Relaxed structures from a DFT study of S on As's site at the Ga core of the Lomer edge dislocation in GaAs (F-43m)

They can include metastable forms and reference structures, such as a clean host or a free molecule. Learned potentials proposed many of the starting structures, and made any amorphous part.

The defect in the dipole's cell (As279Ga280S, charge -1), relaxed in r2SCAN:
560
Lattice="19.9079 -20.1493 -2.0116 19.9108 20.1493 1.9971 0 0 16.0337" pbc="T T T"
Ga 19.95 -17.998 -0.009
As 22.047 -16.563 -0.01
As 18.085 -16.492 -0.007
Ga 24.439 -12.291 -0.009
Ga 20.452 -12.242 -0.007
Ga 16.543 -12.136 -0.013
Ga 12.633 -11.986 -0.006
As 26.513 -10.897 -0.011
As 18.534 -10.753 -0.008
As 22.464 -10.81 -0.007
As 10.617 -10.676 -0.002
As 14.63 -10.667 -0.015
Ga 8.619 -6.673 0.01
Ga 12.616 -6.674 0.009
Ga 16.516 -6.565 -0.002
Ga 20.385 -6.475 -0.007
Ga 24.398 -6.468 -0.009
Ga 28.487 -6.394 -0.01
Ga 32.562 -6.392 -0.011
As 10.618 -5.384 -0.006
As 6.719 -5.222 0.004
As 14.517 -5.225 0.002
As 18.368 -5.036 -0.005
As 22.331 -5.026 -0.008
As 26.371 -4.979 -0.007
As 34.677 -4.974 -0.014
As 30.524 -4.876 -0.011
Ga 9.403 -1.255 -0.014
Ga 11.836 -1.256 -0.015
Ga 5.55 -0.816 0.002
Ga 15.687 -0.818 -0.002
Ga 1.537 -0.736 0.001
Ga 19.7 -0.737 -0.007
Ga 23.738 -0.696 -0.006
Ga 37.316 -0.693 -0.016
Ga 27.791 -0.628 -0.01
Ga 33.249 -0.627 -0.011
As 19.552 -19.396 1.996
Ga 18.304 -15.081 1.996
Ga 22.262 -15.141 1.994
As 20.34 -13.661 1.997
As 24.353 -13.747 1.994
As 16.473 -13.515 1.992
Ga 18.543 -9.362 1.997
Ga 22.472 -9.364 1.997
Ga 26.51 -9.406 1.993
Ga 10.617 -9.333 2.002
Ga 14.636 -9.335 1.999
As 8.606 -8.018 2.006
As 12.628 -8.021 2.004
As 16.586 -7.935 2
As 20.481 -7.901 1.997
As 24.477 -7.93 1.995
As 28.508 -7.891 1.993
Ga 10.618 -4.024 2
Ga 6.837 -3.856 2.007
Ga 14.4 -3.859 2.005
Ga 18.176 -3.621 2
Ga 22.144 -3.593 1.996
Ga 26.237 -3.518 1.997
Ga 34.811 -3.513 1.99
Ga 30.521 -3.373 1.993
As 8.791 -2.515 1.998
As 12.446 -2.517 1.998
As 5.114 -2.21 2.003
As 16.122 -2.212 2
As 20.059 -2.142 1.997
As 24.068 -2.116 1.999
As 36.983 -2.113 1.989
As 28.22 -2.011 1.994
As 32.822 -2.011 1.993
Ga 8.194 1.902 1.998
Ga 13.044 1.903 1.996
Ga 4.058 2.103 2.004
Ga 17.179 2.103 1.997
Ga 21.194 2.152 1.999
Ga 25.103 2.218 1.995
Ga 35.943 2.212 1.992
Ga 28.78 2.673 1.997
Ga 32.253 2.669 1.991
As 10.619 3.099 1.999
As 6.251 3.46 1.999
As 14.987 3.46 1.996
As 19.097 3.587 2
As 23.053 3.665 1.995
As 26.76 3.937 1.997
As 34.28 3.925 1.991
As 30.518 4.27 1.995
Ga 8.605 7.714 2.001
Ga 12.632 7.715 2.001
Ga 16.704 7.86 2.001
Ga 20.688 7.915 1.996
Ga 24.597 8.024 1.991
Ga 28.508 8.168 1.993
As 10.617 9.235 2.001
As 14.63 9.255 2.002
As 18.676 9.346 1.997
As 22.605 9.405 1.997
As 26.512 9.489 1.986
Ga 24.63 13.59 1.999
Ga 16.744 13.688 1.999
Ga 20.758 13.679 1.998
As 18.812 15.128 1.999
As 22.777 15.117 1.998
Ga 19.948 -17.994 4
As 22.047 -16.562 3.998
As 18.083 -16.487 4.003
Ga 24.44 -12.292 3.997
Ga 20.454 -12.243 4.002
Ga 16.55 -12.146 4.001
Ga 12.633 -11.984 4.004
As 26.513 -10.897 3.996
As 18.537 -10.755 4.001
As 22.466 -10.811 4.001
As 10.616 -10.675 4.005
As 14.64 -10.681 4.003
Ga 8.63 -6.669 4.006
Ga 12.605 -6.671 4.004
Ga 16.512 -6.563 4.003
Ga 20.385 -6.475 4.001
Ga 24.398 -6.468 3.999
Ga 28.487 -6.394 3.998
Ga 32.562 -6.392 3.997
As 10.618 -5.364 4.005
As 6.723 -5.223 4.006
As 14.513 -5.226 4.004
As 18.367 -5.037 4.002
As 22.332 -5.026 4
As 26.371 -4.979 4.001
As 34.677 -4.974 3.994
As 30.524 -4.876 3.997
Ga 9.402 -1.236 4.004
Ga 11.836 -1.237 4.004
Ga 5.549 -0.817 4.007
Ga 15.687 -0.818 4.003
Ga 1.535 -0.734 4.009
Ga 19.701 -0.735 4.001
Ga 23.739 -0.695 4.003
Ga 37.315 -0.692 3.993
Ga 27.791 -0.627 3.999
Ga 33.248 -0.626 3.998
As 7.751 0.526 4.006
As 13.486 0.525 4.004
As 3.678 0.701 4.008
As 17.559 0.7 4.001
As 21.593 0.753 4.004
As 25.609 0.844 4
As 35.438 0.839 3.997
As 29.271 1.338 4.002
As 31.761 1.335 3.996
Ga 10.619 4.628 4.005
Ga 6.413 4.902 4.006
Ga 14.824 4.903 4.003
Ga 18.881 5.01 4.004
Ga 22.835 5.077 3.997
Ga 26.672 5.309 4
Ga 34.372 5.297 3.994
Ga 30.523 5.571 3.997
As 8.587 6.206 4.005
As 12.649 6.207 4.004
As 16.79 6.404 4.004
As 20.799 6.496 4
As 24.663 6.646 3.996
As 28.515 6.839 3.998
As 32.535 6.833 3.996
Ga 10.617 10.743 4.005
Ga 14.633 10.746 4.005
Ga 18.669 10.791 4.002
Ga 22.6 10.796 4.002
Ga 26.508 10.82 4
As 16.663 12.225 4.003
As 24.558 12.22 4.001
As 12.633 12.259 4.005
As 20.66 12.255 4.002
Ga 22.97 16.531 4.002
Ga 18.999 16.56 4.003
As 21.086 18.01 4.002
As 19.553 -19.396 6.003
Ga 18.303 -15.081 6.009
Ga 22.262 -15.14 6.003
As 20.339 -13.661 6.006
As 24.35 -13.743 6.002
As 16.472 -13.514 6.01
Ga 18.543 -9.362 6.005
Ga 22.472 -9.365 6.005
Ga 26.51 -9.407 6.001
Ga 10.617 -9.333 6.008
Ga 14.636 -9.335 6.007
As 8.606 -8.018 6.005
As 12.628 -8.021 6.004
As 16.586 -7.935 6.006
As 20.481 -7.901 6.005
As 24.477 -7.93 6.004
As 28.508 -7.891 6.002
Ga 10.618 -4.022 6.008
Ga 6.837 -3.856 6.005
Ga 14.4 -3.859 6.002
Ga 18.176 -3.622 6.005
Ga 22.144 -3.593 6.004
Ga 26.237 -3.519 6.005
Ga 34.81 -3.513 5.998
Ga 30.521 -3.373 6.002
As 8.79 -2.514 6.011
As 12.447 -2.517 6.011
As 5.114 -2.211 6.01
As 16.122 -2.212 6.006
As 20.059 -2.142 6.005
As 24.068 -2.116 6.007
As 36.983 -2.113 5.997
As 28.22 -2.011 6.003
As 32.822 -2.011 6.002
Ga 8.194 1.903 6.013
Ga 13.044 1.902 6.011
Ga 4.058 2.103 6.012
Ga 17.18 2.103 6.006
Ga 21.196 2.155 6.008
Ga 25.103 2.221 6.004
Ga 35.943 2.214 6
Ga 28.78 2.676 6.006
Ga 32.253 2.672 5.999
As 10.619 3.099 6.011
As 6.25 3.46 6.014
As 14.987 3.46 6.011
As 19.098 3.588 6.009
As 23.055 3.67 6.004
As 26.76 3.939 6.005
As 34.279 3.927 5.999
As 30.518 4.274 6.003
Ga 8.605 7.713 6.009
Ga 12.631 7.715 6.008
Ga 16.702 7.86 6.008
Ga 20.685 7.914 6.005
Ga 24.59 8.014 6.005
Ga 28.508 8.169 6.003
As 10.618 9.235 6.009
As 14.629 9.255 6.009
As 18.674 9.345 6.005
As 22.603 9.403 6.005
As 26.502 9.475 6.004
Ga 24.633 13.591 6.004
Ga 16.744 13.688 6.007
Ga 20.758 13.68 6.006
As 18.811 15.128 6.007
As 22.777 15.116 6.005
Ga 19.95 -17.997 8.008
As 22.047 -16.563 8.007
As 18.084 -16.492 8.011
Ga 24.438 -12.29 8.007
Ga 20.452 -12.242 8.011
Ga 16.542 -12.136 8.016
Ga 12.633 -11.985 8.014
As 26.512 -10.896 8.005
As 18.534 -10.753 8.01
As 22.463 -10.809 8.01
As 10.616 -10.677 8.011
As 14.63 -10.667 8.021
Ga 8.619 -6.673 8.001
Ga 12.616 -6.674 7.999
Ga 16.515 -6.565 8.008
Ga 20.385 -6.476 8.009
Ga 24.397 -6.468 8.007
Ga 28.487 -6.394 8.006
Ga 32.562 -6.392 8.005
As 10.617 -5.384 8.014
As 6.719 -5.222 8.008
As 14.517 -5.225 8.005
As 18.368 -5.036 8.009
As 22.331 -5.026 8.008
As 26.371 -4.979 8.01
As 34.677 -4.974 8.002
As 30.524 -4.877 8.006
Ga 9.403 -1.255 8.023
Ga 11.836 -1.256 8.023
Ga 5.55 -0.816 8.011
Ga 15.687 -0.818 8.008
Ga 1.536 -0.735 8.016
Ga 19.701 -0.736 8.009
Ga 23.738 -0.695 8.011
Ga 37.316 -0.692 8.001
Ga 27.791 -0.627 8.007
Ga 33.248 -0.626 8.006
As 7.757 0.516 8.022
As 13.48 0.516 8.021
As 3.678 0.701 8.017
As 17.558 0.7 8.01
As 21.592 0.753 8.011
As 25.609 0.844 8.007
As 35.438 0.839 8.004
As 29.271 1.338 8.009
As 31.761 1.335 8.003
Ga 10.619 4.632 8.013
Ga 6.41 4.91 8.014
Ga 14.827 4.91 8.011
Ga 18.882 5.011 8.012
Ga 22.835 5.077 8.011
Ga 26.672 5.309 8.01
Ga 34.372 5.297 8.004
Ga 30.523 5.571 8.008
As 8.586 6.208 8.014
As 12.65 6.209 8.013
As 16.793 6.408 8.013
As 20.8 6.496 8.009
As 24.663 6.647 8.014
As 28.514 6.839 8.008
As 32.535 6.834 8.006
Ga 10.617 10.743 8.013
Ga 14.633 10.746 8.014
Ga 18.669 10.791 8.009
Ga 22.6 10.796 8.009
Ga 26.508 10.82 8.008
As 16.663 12.225 8.011
As 24.558 12.22 8.007
As 12.633 12.259 8.013
As 20.66 12.254 8.009
Ga 22.97 16.531 8.007
Ga 18.999 16.56 8.011
As 21.086 18.01 8.01
As 19.553 -19.397 10.012
Ga 18.305 -15.084 10.015
Ga 22.262 -15.141 10.011
As 20.339 -13.662 10.015
As 24.35 -13.743 10.011
As 16.474 -13.519 10.015
Ga 18.54 -9.362 10.015
Ga 22.469 -9.364 10.014
Ga 26.508 -9.406 10.01
Ga 10.617 -9.349 10.018
Ga 14.625 -9.32 10.029
As 8.631 -7.997 10.02
As 12.603 -7.998 10.018
As 16.582 -7.932 10.014
As 20.477 -7.9 10.014
As 24.475 -7.93 10.012
As 28.507 -7.891 10.01
Ga 10.618 -4.022 9.986
Ga 6.822 -3.859 10.005
Ga 14.414 -3.862 10.003
Ga 18.176 -3.623 10.013
Ga 22.142 -3.594 10.012
Ga 26.236 -3.519 10.014
Ga 34.812 -3.513 10.007
Ga 30.521 -3.373 10.01
As 8.786 -2.534 10.044
As 12.451 -2.535 10.044
As 5.111 -2.205 10.018
As 16.125 -2.208 10.014
As 20.057 -2.142 10.013
As 24.066 -2.117 10.015
As 36.984 -2.113 10.005
As 28.219 -2.011 10.011
As 32.822 -2.012 10.01
Ga 8.191 1.914 10.017
Ga 13.047 1.914 10.015
Ga 4.058 2.104 10.02
Ga 17.18 2.104 10.013
Ga 21.195 2.152 10.016
Ga 25.103 2.219 10.012
Ga 35.943 2.212 10.009
Ga 28.78 2.673 10.014
Ga 32.253 2.669 10.007
As 10.619 3.104 10.018
As 6.247 3.466 10.019
As 14.99 3.466 10.016
As 19.098 3.588 10.017
As 23.054 3.665 10.013
As 26.76 3.937 10.013
As 34.279 3.925 10.007
As 30.518 4.27 10.01
Ga 8.604 7.715 10.017
Ga 12.632 7.716 10.017
Ga 16.704 7.862 10.017
Ga 20.688 7.915 10.014
Ga 24.597 8.024 10.02
Ga 28.508 8.168 10.013
As 10.618 9.236 10.017
As 14.63 9.256 10.018
As 18.677 9.347 10.014
As 22.605 9.405 10.014
As 26.513 9.489 10.022
Ga 24.63 13.59 10.008
Ga 16.744 13.688 10.016
Ga 20.758 13.679 10.013
As 18.812 15.128 10.015
As 22.777 15.117 10.011
Ga 19.95 -17.997 12.016
As 22.047 -16.563 12.015
As 18.084 -16.492 12.019
Ga 24.439 -12.29 12.015
Ga 20.453 -12.243 12.019
Ga 16.549 -12.144 12.018
Ga 12.634 -11.992 12.021
As 26.513 -10.896 12.014
As 18.535 -10.755 12.018
As 22.464 -10.809 12.018
As 10.616 -10.684 12.022
As 14.635 -10.679 12.02
Ga 8.627 -6.662 12.021
Ga 12.606 -6.664 12.02
Ga 16.495 -6.57 12.019
Ga 20.373 -6.475 12.018
Ga 24.393 -6.468 12.016
Ga 28.486 -6.394 12.015
Ga 32.564 -6.393 12.014
S 10.617 -5.368 12.02
As 6.738 -5.203 12.023
As 14.497 -5.206 12.02
As 18.349 -5.036 12.019
As 22.323 -5.027 12.017
As 26.368 -4.98 12.018
As 34.68 -4.975 12.011
As 30.524 -4.877 12.014
Ga 9.402 -1.22 12.021
Ga 11.836 -1.221 12.021
Ga 5.548 -0.816 12.024
Ga 15.689 -0.817 12.02
Ga 1.536 -0.735 12.025
Ga 19.701 -0.736 12.018
Ga 23.738 -0.696 12.019
Ga 37.316 -0.692 12.009
Ga 27.79 -0.628 12.015
Ga 33.249 -0.627 12.014
As 7.747 0.533 12.023
As 13.49 0.532 12.021
As 3.678 0.701 12.025
As 17.559 0.701 12.018
As 21.592 0.752 12.02
As 25.609 0.843 12.016
As 35.438 0.838 12.013
As 29.271 1.337 12.018
As 31.761 1.334 12.012
Ga 10.619 4.634 12.022
Ga 6.41 4.91 12.023
Ga 14.827 4.911 12.02
Ga 18.881 5.01 12.021
Ga 22.833 5.074 12.017
Ga 26.672 5.305 12.017
Ga 34.373 5.293 12.012
Ga 30.524 5.566 12.015
As 8.586 6.209 12.022
As 12.65 6.21 12.021
As 16.793 6.408 12.021
As 20.8 6.495 12.018
As 24.661 6.641 12.018
As 28.515 6.834 12.015
As 32.535 6.829 12.013
Ga 10.617 10.744 12.022
Ga 14.634 10.746 12.022
Ga 18.672 10.792 12.019
Ga 22.603 10.795 12.019
Ga 26.518 10.835 12.031
As 16.666 12.226 12.02
As 24.562 12.224 12.015
As 12.634 12.259 12.022
As 20.664 12.256 12.019
Ga 22.971 16.529 12.015
Ga 19.001 16.56 12.019
As 21.088 18.009 12.019
As 19.554 -19.397 14.02
Ga 18.305 -15.084 14.023
Ga 22.262 -15.141 14.02
As 20.339 -13.662 14.023
As 24.35 -13.743 14.019
As 16.474 -13.52 14.022
Ga 18.539 -9.362 14.021
Ga 22.469 -9.364 14.022
Ga 26.508 -9.406 14.018
Ga 10.616 -9.347 14.025
Ga 14.624 -9.32 14.011
As 8.631 -7.995 14.024
As 12.603 -7.998 14.023
As 16.581 -7.931 14.025
As 20.477 -7.9 14.022
As 24.475 -7.93 14.021
As 28.507 -7.892 14.019
Ga 6.822 -3.859 14.04
Ga 14.414 -3.862 14.038
Ga 18.175 -3.623 14.025
Ga 22.143 -3.594 14.021
Ga 26.236 -3.519 14.022
Ga 34.812 -3.513 14.015
Ga 30.521 -3.373 14.018
As 8.787 -2.534 13.998
As 12.45 -2.536 13.998
As 5.111 -2.205 14.029
As 16.125 -2.207 14.026
As 20.057 -2.142 14.021
As 24.066 -2.117 14.024
As 36.984 -2.113 14.013
As 28.219 -2.012 14.019
As 32.822 -2.012 14.018
Ga 8.191 1.914 14.029
Ga 13.047 1.914 14.027
Ga 4.058 2.103 14.03
Ga 17.18 2.104 14.023
Ga 21.195 2.152 14.024
Ga 25.103 2.218 14.02
Ga 35.944 2.211 14.017
Ga 28.78 2.672 14.022
Ga 32.253 2.668 14.016
As 10.619 3.104 14.025
As 6.247 3.466 14.028
As 14.99 3.466 14.024
As 19.098 3.587 14.025
As 23.054 3.665 14.021
As 26.76 3.936 14.021
As 34.279 3.923 14.016
As 30.518 4.269 14.019
Ga 8.605 7.715 14.026
Ga 12.632 7.716 14.026
Ga 16.704 7.862 14.026
Ga 20.686 7.914 14.022
Ga 24.59 8.015 14.022
Ga 28.507 8.161 14.02
As 10.618 9.236 14.026
As 14.63 9.256 14.027
As 18.676 9.346 14.022
As 22.604 9.403 14.022
As 26.507 9.475 14.021
Ga 24.65 13.583 14.021
Ga 16.75 13.688 14.024
Ga 20.771 13.68 14.023
As 18.821 15.127 14.024
As 22.796 15.117 14.021
Ga 10.618 -4.024 14.053
As 7.757 0.516 16.023
As 13.48 0.516 16.021
As 3.678 0.7 16.034
As 17.558 0.7 16.026
As 21.591 0.751 16.028
As 25.609 0.843 16.024
As 35.438 0.838 16.021
As 29.271 1.337 16.027
As 31.761 1.334 16.021
Ga 10.619 4.632 16.031
Ga 6.41 4.91 16.032
Ga 14.827 4.91 16.029
Ga 18.881 5.01 16.029
Ga 22.833 5.074 16.025
Ga 26.672 5.305 16.026
Ga 34.373 5.293 16.02
Ga 30.524 5.566 16.024
As 8.586 6.208 16.03
As 12.65 6.209 16.03
As 16.793 6.408 16.03
As 20.799 6.495 16.026
As 24.661 6.641 16.025
As 28.515 6.834 16.025
As 32.535 6.829 16.023
Ga 10.617 10.743 16.03
Ga 14.634 10.746 16.031
Ga 18.671 10.792 16.027
Ga 22.603 10.795 16.026
Ga 26.519 10.835 16.011
As 16.666 12.225 16.028
As 24.562 12.223 16.027
As 12.634 12.259 16.03
As 20.664 12.256 16.027
Ga 22.971 16.529 16.027
Ga 19.001 16.56 16.028
As 21.088 18.009 16.026
